Relaxed structures from a DFT study of gaseous PI3; name: phosphorus triiodide

They can include metastable forms and fragments. An ion may have rearranged or come apart. Learned potentials proposed many of the starting structures.

The neutral form of PI3 (3 I and 1 P atoms, singlet), relaxed in ωB97X-D3(BJ):
4
pbc="F F F"
P -0.235 -0.789 -0.055
I -1.626 0.684 1.259
I -0.073 0.455 -2.117
I 1.933 -0.351 0.913

The cation of PI3 (3 I and 1 P atoms, charge +1, doublet), relaxed in ωB97X-D3(BJ):
4
pbc="F F F"
P -0.142 -0.457 -0.059
I -1.735 0.544 1.311
I -0.08 0.474 -2.191
I 1.958 -0.561 0.938

The anion of PI3 (3 I and 1 P atoms, charge -1, doublet), relaxed in ωB97X-D3(BJ):
4
pbc="F F F"
P -0.119 -0.516 0.28
I -2.327 0.748 1.074
I -0.072 0.402 -1.974
I 2.518 -0.633 0.619
